Relaxed point defects in YMnTi2O6 (P42/nmc)

Each is one defect in a periodic cell, named by the atoms that it adds and removes. Nearby atoms may have rearranged, and its site needn't be the most stable one. Unless it was free, the lattice is the bulk crystal's, which may come from another functional.

One O vacancy (Mn8O47Ti16Y8, net moment 7.9 μB), relaxed in r2SCAN:
79
Lattice="0 -7.5803 7.5707 -7.5803 0 7.5707 -15.1606 -15.1606 15.1415" pbc="T T T"
Y -1.867 -1.873 2.149
O -3.27 -1.876 4.073
Mn -1.906 -5.658 5.737
O -3.416 -4.242 5.665
Mn -5.686 -1.887 5.688
O -5.701 -7.068 7.31
O -5.698 -4.277 7.292
Ti -7.589 -7.553 7.581
Ti -7.588 -3.797 7.582
Ti -3.8 -3.77 7.56
O -3.487 -5.685 8.122
O -7.871 -5.698 8.168
Y -5.662 -5.678 9.212
Mn -5.832 -9.328 9.463
O -4.269 -7.99 9.458
O -7.167 -3.324 9.462
Y -9.483 -9.499 9.715
O -9.463 -7.289 10.759
O -9.483 -4.061 10.778
O -7.076 -5.678 11.055
Ti -7.607 -7.571 11.346
Ti -3.804 -7.58 11.348
Ti -7.575 -11.357 11.374
Ti -7.599 -3.793 11.353
O -10.884 -9.462 11.634
O -8.093 -9.459 11.617
O -5.703 -11.07 11.944
O -5.705 -7.909 11.88
O -10.975 -7.095 13.228
O -8.065 -11.765 13.269
O -10.919 -11.745 13.262
O -7.96 -7.056 13.262
Y -9.493 -9.592 13.505
O -11.67 -9.458 14.553
O -7.308 -9.467 14.557
O -13.277 -14.678 14.864
O -13.284 -11.891 14.854
Ti -11.368 -15.142 15.144
Ti -15.161 -11.356 15.149
Ti -11.383 -7.586 15.123
Ti -7.598 -7.58 15.118
Ti -11.401 -11.356 15.181
O -9.482 -8.1 15.381
O -9.492 -10.887 15.463
O -15.467 -13.26 15.724
O -11.1 -13.258 15.72
Y -13.287 -13.293 16.778
Mn -13.278 -17.043 17.034
O -14.75 -15.571 17.034
O -11.836 -15.574 17.035
Mn -9.485 -13.256 17.034
O -14.751 -10.891 17.039
O -11.851 -10.89 17.034
O -17.061 -14.854 18.344
O -17.056 -11.674 18.376
O -11.854 -13.249 18.605
O -14.641 -13.259 18.688
Ti -11.39 -18.941 18.937
Ti -11.364 -15.153 18.916
Ti -11.385 -11.34 18.888
Ti -15.161 -15.143 18.951
O -15.643 -17.044 19.204
O -13.276 -18.666 19.503
O -13.274 -15.433 19.512
Y -13.149 -13.248 20.563
O -15.62 -19.334 20.816
Mn -13.274 -17.055 20.809
O -15.685 -14.781 20.806
O -18.567 -14.701 20.823
Mn -17.083 -13.255 20.761
Y -17.024 -17.017 21.079
O -19.236 -17.045 22.136
O -14.832 -17.035 22.189
O -17.059 -18.447 22.972
O -17.063 -15.665 23.013
Mn -17.067 -20.835 24.605
O -19.384 -18.518 24.605
O -19.455 -20.843 26.238
Y -20.884 -20.878 28.131
